Relaxed structures: Fm-3m RbF(100) on P4mm PbTiO3(100)

5 cells of RbF(100) on 5 of PbTiO3(100), with [03-1] along [02-1]; the film is strained by +4.6% and −1.4% in the plane and −0.3% along its normal. The learned potential PET-MAD placed the film on the substrate, for up to three pairs of terminations. DFT then relaxed up to 6 Å on each side of the interface, with the rest of the substrate held and the rest of the film rigid, and the same atoms of each slab alone.

The interface (35 F, 75 O, 25 Pb, 35 Rb and 25 Ti atoms), relaxed in r2SCAN+rVV10:
195
Lattice="-7.7907 4.1329 0 -3.8953 -8.2659 0 0 0 50.4" pbc="T T F"
O -5.845 -5.685 6.957
Pb -7.781 -4.306 6.968
Pb -3.886 -4.306 6.968
O -9.741 -1.552 6.957
O -5.845 -1.552 6.957
O -1.95 -1.552 6.957
Pb -7.781 -0.173 6.968
Pb -3.886 -0.173 6.968
O -5.845 2.581 6.957
Pb -7.781 3.959 6.968
Ti -5.839 -6.052 8.804
O -7.793 -5.687 8.836
O -3.898 -5.687 8.836
O -9.745 -3.694 8.817
O -5.849 -3.694 8.817
O -1.954 -3.694 8.817
Ti -9.735 -1.919 8.804
Ti -5.839 -1.919 8.804
Ti -1.944 -1.919 8.804
O -7.793 -1.554 8.836
O -3.898 -1.554 8.836
O -5.849 0.439 8.817
O -1.954 0.439 8.817
Ti -5.839 2.214 8.804
O -7.793 2.578 8.836
O -5.847 -5.707 10.809
Pb -7.783 -4.147 10.832
Pb -3.887 -4.147 10.832
O -9.742 -1.575 10.809
O -5.847 -1.575 10.809
O -1.951 -1.575 10.809
Pb -7.783 -0.014 10.832
Pb -3.887 -0.015 10.832
O -5.847 2.558 10.809
Pb -7.783 4.118 10.832
Ti -5.843 -6.035 12.742
O -7.791 -5.723 12.742
O -3.895 -5.723 12.742
O -9.738 -3.69 12.742
O -5.843 -3.69 12.742
O -1.948 -3.69 12.742
Ti -9.738 -1.902 12.742
Ti -5.843 -1.902 12.742
Ti -1.948 -1.902 12.742
O -7.791 -1.59 12.742
O -3.895 -1.59 12.742
O -5.843 0.443 12.742
O -1.948 0.443 12.742
Ti -5.843 2.231 12.742
O -7.791 2.542 12.742
Pb -3.895 -8.25 14.69
O -5.843 -5.723 14.69
Pb -7.791 -4.117 14.69
Pb -3.895 -4.117 14.69
O -9.738 -1.59 14.69
O -5.843 -1.59 14.69
O -1.948 -1.59 14.69
Pb -7.791 0.016 14.69
Pb -3.895 0.016 14.69
O -5.843 2.542 14.69
Ti -5.843 -6.035 16.638
O -7.791 -5.723 16.638
O -3.895 -5.723 16.638
O -9.738 -3.69 16.638
O -5.843 -3.69 16.638
O -1.948 -3.69 16.638
Ti -9.738 -1.902 16.638
Ti -5.843 -1.902 16.638
Ti -1.948 -1.902 16.638
O -7.791 -1.59 16.638
O -3.895 -1.59 16.638
O -5.843 0.443 16.638
O -1.948 0.443 16.638
Ti -5.843 2.231 16.638
O -7.791 2.542 16.638
Pb -3.895 -8.25 18.585
O -5.843 -5.723 18.585
Pb -7.791 -4.117 18.585
Pb -3.895 -4.117 18.585
O -9.738 -1.59 18.585
O -5.843 -1.59 18.585
O -1.948 -1.59 18.585
Pb -7.791 0.016 18.585
Pb -3.895 0.016 18.585
O -5.843 2.542 18.585
Ti -5.842 -6.04 20.517
O -7.79 -5.72 20.527
O -3.895 -5.72 20.528
O -9.737 -3.677 20.528
O -5.844 -3.676 20.527
O -1.946 -3.677 20.528
Ti -9.738 -1.907 20.518
Ti -5.845 -1.906 20.512
Ti -1.948 -1.906 20.517
O -7.79 -1.584 20.529
O -3.896 -1.585 20.529
O -5.842 0.454 20.526
O -1.949 0.455 20.528
Ti -5.843 2.224 20.518
O -7.79 2.546 20.53
Pb -3.892 -8.244 22.521
O -5.844 -5.728 22.477
Pb -7.791 -4.118 22.524
Pb -3.9 -4.112 22.53
O -9.734 -1.588 22.479
O -5.844 -1.587 22.477
O -1.951 -1.588 22.476
Pb -7.807 0.028 22.526
Pb -3.89 0.027 22.518
O -5.836 2.538 22.478
Ti -5.847 -1.885 24.349
Ti -5.846 -6.048 24.369
O -7.784 -5.765 24.42
O -3.897 -5.758 24.411
O -9.737 -3.671 24.407
O -5.837 -3.658 24.408
O -1.948 -3.662 24.411
Ti -9.751 -1.903 24.37
Ti -1.946 -1.888 24.37
O -7.791 -1.627 24.429
O -3.896 -1.618 24.427
O -5.85 0.463 24.424
O -1.946 0.451 24.404
Ti -5.855 2.236 24.372
O -7.785 2.507 24.407
F -5.834 -5.878 26.403
F -9.778 -1.709 26.401
F -5.84 -1.711 26.433
F -1.915 -1.696 26.393
F -5.844 2.459 26.396
Rb -3.887 -7.949 26.542
Rb -7.73 -3.819 26.452
Rb -3.906 -3.76 26.47
Rb -7.809 0.241 26.497
Rb -3.948 0.316 26.487
Rb -5.711 -1.678 29.414
F -3.765 -7.876 29.519
Rb -3.318 -5.041 29.54
F -6.128 -4.532 29.536
F -8.403 -1.174 29.533
Rb -2.554 0.907 29.538
F -5.283 1.186 29.532
Rb -8.087 1.701 29.538
Rb -8.866 -4.232 29.575
F -3.014 -2.174 29.554
Rb -3.755 -7.865 32.288
F -3.366 -4.972 32.288
Rb -6.092 -4.559 32.288
F -8.819 -4.145 32.288
Rb -2.976 -2.079 32.288
F -5.703 -1.665 32.288
Rb -8.43 -1.252 32.288
F -2.586 0.814 32.288
Rb -5.313 1.228 32.288
F -8.04 1.641 32.288
F -3.755 -7.865 35.073
Rb -3.366 -4.972 35.073
F -6.092 -4.559 35.073
Rb -8.819 -4.145 35.073
F -2.976 -2.079 35.073
Rb -5.703 -1.665 35.073
F -8.43 -1.252 35.073
Rb -2.586 0.814 35.073
F -5.313 1.228 35.073
Rb -8.04 1.641 35.073
Rb -3.755 -7.865 37.859
F -3.366 -4.972 37.859
Rb -6.092 -4.559 37.859
F -8.819 -4.145 37.859
Rb -2.976 -2.079 37.859
F -5.703 -1.665 37.859
Rb -8.43 -1.252 37.859
F -2.586 0.814 37.859
Rb -5.313 1.228 37.859
F -8.04 1.641 37.859
Rb -3.356 -4.963 40.642
Rb -8.81 -4.136 40.642
Rb -5.693 -1.656 40.642
Rb -2.577 0.823 40.642
Rb -8.031 1.65 40.642
F -3.756 -7.867 40.672
F -6.093 -4.56 40.672
F -2.977 -2.08 40.672
F -8.43 -1.254 40.672
F -5.314 1.226 40.672
Rb -3.756 -7.864 43.432
F -3.368 -4.975 43.382
Rb -6.093 -4.558 43.432
F -8.821 -4.148 43.382
Rb -2.977 -2.078 43.432
F -5.705 -1.669 43.382
Rb -8.431 -1.252 43.432
F -2.589 0.811 43.382
Rb -5.314 1.228 43.432
F -8.042 1.638 43.382

The strained slab of Fm-3m RbF(100) alone (35 F and 35 Rb atoms), relaxed in r2SCAN+rVV10:
70
Lattice="-7.7907 4.1329 0 -3.8953 -8.2659 0 0 0 30.24" pbc="T T F"
Rb -3.757 -7.867 6.759
F -3.368 -4.974 6.812
Rb -6.094 -4.56 6.759
F -8.822 -4.148 6.812
Rb -2.978 -2.08 6.759
F -5.705 -1.668 6.812
Rb -8.431 -1.254 6.759
F -2.589 0.812 6.812
Rb -5.315 1.226 6.759
F -8.043 1.638 6.812
F -3.758 -7.867 9.525
F -6.095 -4.561 9.525
F -2.979 -2.081 9.525
F -8.432 -1.254 9.525
F -5.316 1.226 9.525
Rb -3.366 -4.974 9.556
Rb -8.82 -4.147 9.556
Rb -5.704 -1.667 9.556
Rb -2.587 0.812 9.556
Rb -8.041 1.639 9.556
Rb -3.755 -7.867 12.336
F -3.365 -4.974 12.336
Rb -6.092 -4.561 12.336
F -8.819 -4.148 12.336
Rb -2.976 -2.081 12.336
F -5.703 -1.668 12.336
Rb -8.429 -1.255 12.336
F -2.586 0.812 12.336
Rb -5.313 1.225 12.336
F -8.04 1.638 12.336
F -3.755 -7.867 15.122
Rb -3.365 -4.974 15.122
F -6.092 -4.561 15.122
Rb -8.819 -4.148 15.122
F -2.976 -2.081 15.122
Rb -5.703 -1.668 15.122
F -8.429 -1.255 15.122
Rb -2.586 0.812 15.122
F -5.313 1.225 15.122
Rb -8.04 1.638 15.122
Rb -3.755 -7.867 17.907
F -3.365 -4.974 17.907
Rb -6.092 -4.561 17.907
F -8.819 -4.148 17.907
Rb -2.976 -2.081 17.907
F -5.703 -1.668 17.907
Rb -8.429 -1.255 17.907
F -2.586 0.812 17.907
Rb -5.313 1.225 17.907
F -8.04 1.638 17.907
F -3.756 -7.869 20.72
Rb -3.356 -4.965 20.69
F -6.093 -4.563 20.72
Rb -8.81 -4.139 20.69
F -2.977 -2.083 20.72
Rb -5.693 -1.659 20.69
F -8.43 -1.256 20.72
Rb -2.577 0.821 20.69
F -5.314 1.223 20.72
Rb -8.031 1.647 20.69
F -3.368 -4.978 23.43
F -8.821 -4.151 23.43
F -5.705 -1.671 23.43
F -2.589 0.809 23.43
F -8.042 1.635 23.43
Rb -3.756 -7.867 23.481
Rb -6.093 -4.561 23.481
Rb -2.977 -2.081 23.481
Rb -8.431 -1.254 23.481
Rb -5.314 1.225 23.481

The interface (35 F, 75 O, 25 Pb, 35 Rb and 25 Ti atoms), relaxed in r2SCAN+rVV10:
195
Lattice="-7.7907 4.1329 0 -3.8953 -8.2659 0 0 0 50.4" pbc="T T F"
O -7.788 -5.756 6.572
O -3.892 -5.756 6.572
O -7.788 -1.623 6.572
O -3.892 -1.623 6.572
O -7.788 2.51 6.572
O -9.738 -3.665 6.683
O -5.842 -3.665 6.683
O -1.947 -3.665 6.683
O -5.842 0.468 6.683
O -1.947 0.468 6.683
Ti -5.845 -6.03 6.761
Ti -9.741 -1.897 6.761
Ti -5.845 -1.897 6.761
Ti -1.95 -1.897 6.761
Ti -5.845 2.236 6.761
Pb -3.896 -8.19 8.426
Pb -7.791 -4.057 8.426
Pb -3.896 -4.057 8.426
Pb -7.791 0.076 8.426
Pb -3.896 0.076 8.426
O -5.843 -5.753 8.571
O -9.738 -1.62 8.571
O -5.843 -1.62 8.571
O -1.948 -1.62 8.571
O -5.843 2.512 8.571
O -7.79 -5.717 10.534
O -3.894 -5.717 10.534
O -9.74 -3.671 10.537
O -5.845 -3.671 10.537
O -1.949 -3.671 10.537
O -7.79 -1.584 10.534
O -3.894 -1.584 10.534
O -5.844 0.461 10.537
O -1.949 0.462 10.537
O -7.79 2.549 10.534
Ti -5.849 -6.039 10.556
Ti -9.745 -1.906 10.556
Ti -5.849 -1.906 10.556
Ti -1.954 -1.906 10.556
Ti -5.849 2.227 10.556
Pb -3.895 -8.25 12.47
O -5.843 -5.723 12.47
Pb -7.791 -4.117 12.47
Pb -3.895 -4.117 12.47
O -9.738 -1.59 12.47
O -5.843 -1.59 12.47
O -1.948 -1.59 12.47
Pb -7.791 0.016 12.47
Pb -3.895 0.016 12.47
O -5.843 2.542 12.47
Ti -5.843 -6.035 14.417
O -7.791 -5.723 14.417
O -3.895 -5.723 14.417
O -9.738 -3.69 14.417
O -5.843 -3.69 14.417
O -1.948 -3.69 14.417
Ti -9.738 -1.902 14.417
Ti -5.843 -1.902 14.417
Ti -1.948 -1.902 14.417
O -7.791 -1.59 14.417
O -3.895 -1.59 14.417
O -5.843 0.443 14.417
O -1.948 0.443 14.417
Ti -5.843 2.231 14.417
O -7.791 2.542 14.417
Pb -3.895 -8.25 16.365
O -5.843 -5.723 16.365
Pb -7.791 -4.117 16.365
Pb -3.895 -4.117 16.365
O -9.738 -1.59 16.365
O -5.843 -1.59 16.365
O -1.948 -1.59 16.365
Pb -7.791 0.016 16.365
Pb -3.895 0.016 16.365
O -5.843 2.542 16.365
Ti -5.843 -6.035 18.313
O -7.791 -5.723 18.313
O -3.895 -5.723 18.313
O -9.738 -3.69 18.313
O -5.843 -3.69 18.313
O -1.948 -3.69 18.313
Ti -9.738 -1.902 18.313
Ti -5.843 -1.902 18.313
Ti -1.948 -1.902 18.313
O -7.791 -1.59 18.313
O -3.895 -1.59 18.313
O -5.843 0.443 18.313
O -1.948 0.443 18.313
Ti -5.843 2.231 18.313
O -7.791 2.542 18.313
Pb -11.659 -4.117 20.206
Pb -7.819 -4.111 20.241
Pb -3.856 -4.146 20.225
O -9.745 -1.6 20.239
O -5.833 -1.595 20.248
O -1.959 -1.577 20.233
Pb -7.803 -0.044 20.231
Pb -3.908 -0.025 20.207
O -5.824 2.581 20.25
O -5.861 -5.708 20.27
Ti -5.86 -6.003 22.221
O -1.962 -3.748 22.174
Ti -1.928 -1.98 22.203
O -7.767 -1.589 22.201
O -3.877 -1.553 22.201
O -5.847 0.423 22.205
Ti -5.851 2.197 22.223
O -7.796 2.564 22.15
O -7.813 -5.694 22.267
O -3.913 -5.704 22.279
O -9.818 -3.677 22.313
O -5.752 -3.695 22.295
Ti -5.858 -1.895 22.278
O -1.959 0.464 22.266
Ti -9.709 -1.865 22.36
Pb -7.771 4.092 23.918
Pb -4.112 -4.179 24.03
O -1.917 -1.609 24.047
Pb -3.684 -0.118 23.969
O -5.88 -5.715 24.141
O -9.655 -1.498 24.146
O -5.806 -1.524 24.124
O -5.955 2.498 24.108
Pb -7.671 -0.092 24.175
Pb -7.916 -4.525 24.339
F -8.125 -5.492 26.721
F -7.442 -0.011 26.947
Rb -5.476 -6.295 27.008
Rb -2.356 -3.651 27.051
Rb -4.794 -0.72 27.136
Rb -7.01 2.817 27.073
F -5.101 -3.448 27.165
Rb -7.886 -2.727 27.203
F -2.057 -0.834 27.226
F -10.588 -2.664 27.26
Rb -8.205 -5.793 29.813
F -5.53 -6.231 29.899
F -2.36 -3.747 29.851
Rb -5.09 -3.404 29.897
F -7.824 -2.902 29.912
Rb -10.597 -2.521 29.911
Rb -1.98 -0.836 29.902
F -4.743 -0.421 29.851
Rb -7.454 -0.017 29.906
F -7.025 2.796 29.867
Rb -5.49 -6.229 32.669
F -8.217 -5.815 32.669
Rb -2.374 -3.749 32.669
F -5.101 -3.335 32.669
Rb -7.827 -2.922 32.669
F -10.554 -2.509 32.669
F -1.984 -0.856 32.669
Rb -4.711 -0.442 32.669
F -7.438 -0.029 32.669
Rb -7.048 2.864 32.669
F -5.49 -6.229 35.455
Rb -8.217 -5.815 35.455
F -2.374 -3.749 35.455
Rb -5.101 -3.335 35.455
F -7.827 -2.922 35.455
Rb -10.554 -2.509 35.455
Rb -1.984 -0.856 35.455
F -4.711 -0.442 35.455
Rb -7.438 -0.029 35.455
F -7.048 2.864 35.455
Rb -5.49 -6.229 38.24
F -8.217 -5.815 38.24
Rb -2.374 -3.749 38.24
F -5.101 -3.335 38.24
Rb -7.827 -2.922 38.24
F -10.554 -2.509 38.24
F -1.984 -0.856 38.24
Rb -4.711 -0.442 38.24
F -7.438 -0.029 38.24
Rb -7.048 2.864 38.24
Rb -8.208 -5.806 41.023
Rb -5.091 -3.326 41.023
Rb -10.545 -2.5 41.023
Rb -1.975 -0.846 41.023
Rb -7.429 -0.02 41.023
F -5.491 -6.23 41.053
F -2.375 -3.75 41.053
F -7.828 -2.924 41.053
F -4.712 -0.444 41.053
F -7.049 2.862 41.053
Rb -5.491 -6.228 43.814
F -8.219 -5.818 43.763
Rb -2.375 -3.748 43.814
F -5.103 -3.339 43.763
Rb -7.828 -2.922 43.814
F -10.556 -2.512 43.763
F -1.987 -0.859 43.763
Rb -4.712 -0.442 43.814
F -7.44 -0.032 43.763
Rb -7.049 2.864 43.814
